Relaxed structures: Fm-3m Au(100) on P42/mnm SnO2(110)

5 cells of Au(100) on 2 of SnO2(110), with [031] along [001]; the film is strained by +3.4% and −1.4% in the plane and −1.7% along its normal. The learned potential PET-MAD placed the film on the substrate, for up to three pairs of terminations. DFT then relaxed up to 6 Å on each side of the interface, with the rest of the substrate held and the rest of the film rigid, and the same atoms of each slab alone.

The interface (Au30O48Sn24), relaxed in r2SCAN+rVV10:
102
Lattice="6.4097 0 0 0 6.7203 0 0 0 44.8" pbc="T T F"
O 3.204 0 6.761
O 6.409 0 6.761
O 1.602 2.111 7.934
O 4.807 2.111 7.934
O 1.602 4.6 7.932
O 4.806 4.6 7.932
Sn 1.602 6.716 7.927
Sn 4.807 6.716 7.927
Sn 3.204 3.356 8.197
Sn 6.409 3.356 8.197
O 0.001 6.716 9.374
O 3.206 6.716 9.374
O -0.001 3.359 10.19
O 3.204 3.359 10.19
Sn 0 6.718 11.421
Sn 3.205 6.718 11.421
O 1.603 1.313 11.467
O 4.807 1.313 11.467
Sn 1.602 3.358 11.51
Sn 4.807 3.358 11.51
O 1.602 5.403 11.469
O 4.807 5.403 11.469
O 0 3.36 12.767
O 3.205 3.36 12.767
O 0 0 13.515
O 3.205 0 13.515
Sn 1.602 0 14.821
Sn 4.807 0 14.821
O 1.602 2.054 14.821
O 4.807 2.054 14.821
Sn 0 3.36 14.821
Sn 3.205 3.36 14.821
O 1.602 4.666 14.821
O 4.807 4.666 14.821
O 0 0 16.127
O 3.205 0 16.127
O 0 3.36 16.875
O 3.205 3.36 16.875
Sn 0 0 18.181
Sn 3.205 0 18.181
O 1.602 1.306 18.181
O 4.807 1.306 18.181
Sn 1.602 3.36 18.181
Sn 4.807 3.36 18.181
O 1.602 5.414 18.181
O 4.807 5.414 18.181
O 0 3.36 19.487
O 3.205 3.36 19.487
O 0 0 20.235
O 3.205 0 20.235
Sn 1.602 0.007 21.543
Sn 4.809 0.007 21.532
O 1.6 2.058 21.528
O 4.816 2.057 21.515
Sn 0.001 3.368 21.528
Sn 3.21 3.357 21.528
O 4.806 4.675 21.541
O 1.609 4.674 21.556
O 6.402 0.014 22.863
O 3.215 0.053 22.854
O 3.235 3.297 23.565
O 0 3.35 23.57
O 1.64 5.422 24.819
Sn 3.198 0.033 24.9
O 1.572 1.306 24.933
Sn 1.629 3.371 24.86
Sn 4.833 3.357 24.901
O 4.768 5.422 24.892
Sn 0.004 6.672 24.916
O 4.834 1.288 25.034
O 3.225 3.347 26.155
O 0.054 3.478 26.169
Au 6.279 5.879 27.633
Au 2.416 0.2 27.694
Au 3.686 4.428 28.005
Au 4.803 1.469 28.07
Au 0.948 2.691 28.066
Au 2.893 2.247 29.938
Au 1.565 4.892 29.851
Au 0.408 0.776 29.989
Au 5.471 3.57 29.962
Au 4.19 6.201 29.977
Au 4.816 1.511 31.942
Au 2.282 0.164 31.979
Au 0.976 2.857 31.961
Au 3.533 4.212 31.969
Au 6.128 5.545 31.973
Au 0.343 0.841 33.975
Au 2.907 2.185 33.975
Au 5.471 3.529 33.975
Au 1.625 4.873 33.975
Au 4.189 6.217 33.975
Au 2.263 0.162 36.009
Au 4.827 1.506 36.009
Au 0.981 2.85 36.009
Au 3.545 4.194 36.009
Au 6.109 5.538 36.009
Au 0.341 0.835 38.008
Au 2.905 2.179 38.008
Au 5.469 3.523 38.008
Au 1.623 4.867 38.008
Au 4.187 6.212 38.008

The strained slab of Fm-3m Au(100) alone (Au30), relaxed in r2SCAN+rVV10:
30
Lattice="6.4097 0 0 0 6.7203 0 0 0 24" pbc="T T F"
Au 2.279 0.186 6.996
Au 4.843 1.531 6.996
Au 0.998 2.875 6.996
Au 3.561 4.219 6.996
Au 6.125 5.563 6.996
Au 0.356 0.858 8.978
Au 2.92 2.202 8.978
Au 5.484 3.546 8.978
Au 1.638 4.89 8.978
Au 4.202 6.234 8.978
Au 2.279 0.187 10.996
Au 4.843 1.531 10.996
Au 0.997 2.875 10.996
Au 3.561 4.219 10.996
Au 6.125 5.563 10.996
Au 0.357 0.859 13.01
Au 2.921 2.203 13.01
Au 5.485 3.547 13.01
Au 1.639 4.891 13.01
Au 4.203 6.235 13.01
Au 2.277 0.179 15.044
Au 4.841 1.524 15.044
Au 0.995 2.868 15.044
Au 3.559 4.212 15.044
Au 6.123 5.556 15.044
Au 0.355 0.853 17.044
Au 2.919 2.197 17.044
Au 5.483 3.541 17.044
Au 1.637 4.886 17.044
Au 4.201 6.23 17.044
